Relaxed structures: C2/c BiVO4(010) on R-3c TeO3(01-12)

1 cell of BiVO4(010) on 1 of TeO3(01-12), with [001] along [2-1-10]; the film is strained by +1.2% and −4.5% in the plane and +2.3% along its normal. The learned potential PET-MAD placed the film on the substrate, for up to three pairs of terminations. DFT then relaxed up to 6 Å on each side of the interface, with the rest of the substrate held and the rest of the film rigid, and the same atoms of each slab alone.

The interface (8 Bi, 68 O, 12 Te and 8 V atoms), relaxed in r2SCAN+rVV10:
96
Lattice="4.883 0 0 0 5.1811 0 0 0 60.48" pbc="T T F"
O 1.808 4.127 7.915
O 3.468 2.418 9.087
O 4.136 5.045 9.189
Te 2.454 4.055 9.59
Te 4.869 1.45 9.939
O 1.648 0.573 10.224
O 0.911 3.06 10.319
O 3.135 3.898 11.457
O 4.087 1.294 11.623
O 1.568 2.102 12.799
O 0.856 4.711 12.782
Te 2.444 3.747 13.292
Te 0.004 1.151 13.371
O 3.319 0.186 13.847
O 4.005 2.777 13.847
O 0.686 1.013 15.122
O 1.755 3.604 15.122
O 3.319 1.84 16.397
O 4.005 4.431 16.397
Te 0 0.869 16.896
Te 2.442 3.459 16.896
O 0.877 2.487 17.395
O 1.564 5.078 17.395
O 4.196 0.724 18.67
O 3.128 3.314 18.67
O 1.564 1.551 19.945
O 0.877 4.141 19.945
Te 0 0.579 20.444
Te 2.442 3.17 20.444
O 4.005 2.198 20.943
O 3.319 4.788 20.943
O 0.686 0.434 22.218
O 1.755 3.025 22.218
O 3.319 1.261 23.493
O 4.005 3.852 23.493
Te 4.882 0.291 24.009
Te 2.442 2.881 23.998
O 0.867 1.924 24.497
O 1.581 4.515 24.496
O 4.175 0.161 25.795
O 3.15 2.725 25.782
O 1.558 0.938 27.002
O 0.836 3.523 26.957
Te 2.396 2.574 27.532
Te 0.017 5.141 27.572
O 3.294 4.181 28.074
O 3.934 1.545 28.185
O 1.656 2.385 29.265
O 0.709 4.872 29.323
V 0.47 3.22 30.606
O 3.75 3.416 30.629
Bi 2.443 0.657 30.728
O 0.621 1.673 31.367
O 1.294 4.253 31.767
O 2.758 1.22 32.965
O 3.94 3.727 33.258
V 3.183 2.474 34.044
Bi 0.709 5.033 34.021
O 1.762 3.215 34.804
O 4.317 1.741 35.09
O 1.905 0.636 35.971
O 4.423 4.367 35.965
Bi 0.724 2.501 36.883
V 3.165 5.091 36.916
O 2.485 3.837 37.844
O 3.853 1.151 37.854
O 1.412 1.152 38.982
O 0.042 3.842 38.987
V 0.722 5.091 39.919
Bi 3.162 2.497 39.95
O 4.344 0.637 40.863
O 1.979 4.367 40.868
O 1.982 1.777 41.881
O 4.347 3.226 41.887
V 0.724 2.5 42.832
Bi 3.166 5.092 42.799
O 0.043 1.246 43.76
O 1.412 3.741 43.77
O 2.483 1.251 44.903
O 3.854 3.743 44.899
V 3.164 2.5 45.835
Bi 0.72 5.087 45.866
O 4.42 1.777 46.784
O 1.902 3.227 46.779
O 1.946 0.61 47.847
O 4.38 4.394 47.848
Bi 0.726 2.499 48.768
V 3.161 5.09 48.82
O 3.892 1.206 49.715
O 2.452 3.785 49.71
O 1.519 1.214 50.705
O 4.832 3.744 50.729
Bi 3.175 2.474 51.609
V 0.723 5.085 51.612
O 4.462 0.693 52.545
O 1.85 4.346 52.576

The strained slab of C2/c BiVO4(010) alone (8 Bi, 32 O and 8 V atoms), relaxed in r2SCAN+rVV10:
48
Lattice="4.883 0 0 0 5.1811 0 0 0 35.84" pbc="T T F"
O 4.415 3.133 6.708
O 1.814 1.651 6.809
Bi 3.117 0.065 7.719
V 0.682 2.543 7.706
O 1.435 3.976 8.477
O 4.767 1.328 8.727
O 2.401 1.24 9.579
O 3.83 3.863 9.641
V 3.179 2.514 10.495
Bi 0.708 5.122 10.55
O 4.377 1.793 11.485
O 1.943 3.18 11.457
O 1.902 0.631 12.547
O 4.42 4.363 12.541
Bi 0.721 2.497 13.46
V 3.162 5.086 13.493
O 3.85 1.146 14.43
O 2.481 3.832 14.421
O 1.409 1.148 15.559
O 0.039 3.837 15.564
Bi 3.159 2.492 16.527
V 0.719 5.086 16.495
O 4.341 0.632 17.44
O 1.976 4.363 17.444
O 1.979 1.772 18.457
O 4.344 3.222 18.463
V 0.721 2.496 19.409
Bi 3.163 5.087 19.376
O 0.04 1.242 20.337
O 1.408 3.737 20.346
O 2.48 1.247 21.48
O 3.851 3.738 21.475
V 3.161 2.496 22.411
Bi 0.717 5.083 22.443
O 4.417 1.772 23.361
O 1.899 3.223 23.356
O 1.943 0.606 24.424
O 4.377 4.39 24.425
Bi 0.723 2.494 25.345
V 3.158 5.086 25.396
O 3.889 1.201 26.291
O 2.449 3.781 26.287
O 1.516 1.209 27.281
O 4.828 3.74 27.306
Bi 3.172 2.469 28.186
V 0.72 5.081 28.188
O 4.459 0.688 29.122
O 1.847 4.341 29.153

The interface (8 Bi, 68 O, 12 Te and 8 V atoms), relaxed in r2SCAN+rVV10:
96
Lattice="4.883 0 0 0 5.1811 0 0 0 57.6" pbc="T T F"
O 1.808 4.127 6.516
O 3.468 2.418 7.687
O 4.136 5.045 7.79
Te 2.454 4.055 8.191
Te 4.869 1.45 8.539
O 1.648 0.573 8.825
O 0.911 3.06 8.92
O 3.135 3.898 10.057
O 4.087 1.294 10.224
O 1.568 2.102 11.399
O 0.856 4.711 11.383
Te 2.444 3.747 11.893
Te 0.004 1.151 11.972
O 3.319 0.186 12.447
O 4.005 2.777 12.447
O 0.686 1.013 13.723
O 1.755 3.604 13.723
O 3.319 1.84 14.998
O 4.005 4.431 14.998
Te 0 0.869 15.497
Te 2.442 3.459 15.497
O 0.877 2.487 15.995
O 1.564 5.078 15.995
O 4.196 0.724 17.27
O 3.128 3.314 17.27
O 1.564 1.551 18.546
O 0.877 4.141 18.546
Te 0 0.579 19.044
Te 2.442 3.17 19.044
O 4.005 2.198 19.543
O 3.319 4.788 19.543
O 0.686 0.434 20.819
O 1.755 3.025 20.819
O 3.319 1.261 22.094
O 4.005 3.852 22.094
Te 0 0.292 22.597
Te 2.441 2.88 22.601
O 0.87 1.916 23.102
O 1.568 4.508 23.105
O 4.176 0.168 24.377
O 3.131 2.726 24.379
O 1.554 0.962 25.647
O 0.84 3.531 25.584
Te 2.399 2.58 26.147
Te 4.875 5.149 26.144
O 3.288 4.184 26.622
O 3.962 1.588 26.732
O 0.558 4.966 27.905
O 1.811 2.592 27.984
O 2.861 0.192 29.045
V 2.123 3.888 29.276
Bi 4.742 1.072 29.574
O 3.178 3.051 30.24
O 0.776 4.306 30.358
O 3.622 0.463 31.63
O 1.112 1.817 31.631
Bi 4.73 3.715 32.447
V 2.304 1.07 32.572
O 1.574 4.844 33.326
O 2.946 2.302 33.538
O 0.498 2.281 34.529
O 4.011 4.97 34.534
V 4.691 1.038 35.466
Bi 2.248 3.625 35.497
O 1.065 0.315 36.415
O 3.43 1.765 36.41
O 1.068 2.906 37.428
O 3.432 4.355 37.434
Bi 2.251 1.039 38.346
V 4.693 3.629 38.38
O 4.012 2.375 39.307
O 0.497 4.87 39.317
O 2.94 4.871 40.446
O 1.569 2.38 40.45
Bi 4.689 1.035 41.413
V 2.249 3.629 41.382
O 3.506 2.905 42.331
O 0.988 4.356 42.327
O 3.509 0.315 43.344
O 0.991 1.764 43.35
V 2.251 1.038 44.296
Bi 4.693 3.63 44.263
O 2.939 2.28 45.233
O 1.57 4.965 45.223
O 0.473 2.286 46.387
O 4.035 4.967 46.39
V 4.691 1.039 47.317
Bi 2.249 3.628 47.358
O 1.068 0.278 48.255
O 3.426 1.801 48.252
O 1.082 2.808 49.217
O 3.419 4.457 49.222
Bi 2.249 1.042 50.096
V 4.69 3.629 50.148
O 3.957 2.466 51.085
O 0.54 4.779 51.094

The strained slab of C2/c BiVO4(010) alone (8 Bi, 32 O and 8 V atoms), relaxed in r2SCAN+rVV10:
48
Lattice="4.883 0 0 0 5.1811 0 0 0 35.84" pbc="T T F"
O 1.476 2.479 6.71
O 2.937 4.803 6.717
V 2.213 3.633 7.648
Bi 4.656 1.037 7.704
O 3.492 2.802 8.57
O 0.942 4.452 8.588
O 3.484 0.274 9.542
O 0.948 1.8 9.541
Bi 4.655 3.625 10.44
V 2.212 1.031 10.476
O 2.873 2.275 11.408
O 1.55 4.963 11.403
O 0.456 2.274 12.572
O 3.969 4.964 12.576
V 4.649 1.032 13.508
Bi 2.206 3.619 13.54
O 1.022 0.308 14.457
O 3.388 1.759 14.453
O 1.026 2.899 15.47
O 3.39 4.348 15.476
Bi 2.209 1.032 16.389
V 4.651 3.622 16.422
O 3.97 2.368 17.35
O 0.455 4.863 17.36
O 1.527 2.373 18.493
O 2.898 4.865 18.488
V 2.208 3.622 19.424
Bi 4.647 1.028 19.456
O 3.464 2.898 20.374
O 0.946 4.349 20.369
O 3.467 0.308 21.387
O 0.949 1.758 21.393
V 2.209 1.031 22.338
Bi 4.651 3.623 22.305
O 2.897 2.273 23.276
O 1.528 4.958 23.266
O 0.431 2.279 24.43
O 3.993 4.961 24.432
V 4.649 1.032 25.36
Bi 2.207 3.621 25.401
O 1.026 0.271 26.298
O 3.384 1.794 26.294
O 1.04 2.801 27.26
O 3.377 4.45 27.264
Bi 2.208 1.035 28.138
V 4.648 3.622 28.19
O 3.915 2.46 29.127
O 0.498 4.772 29.136
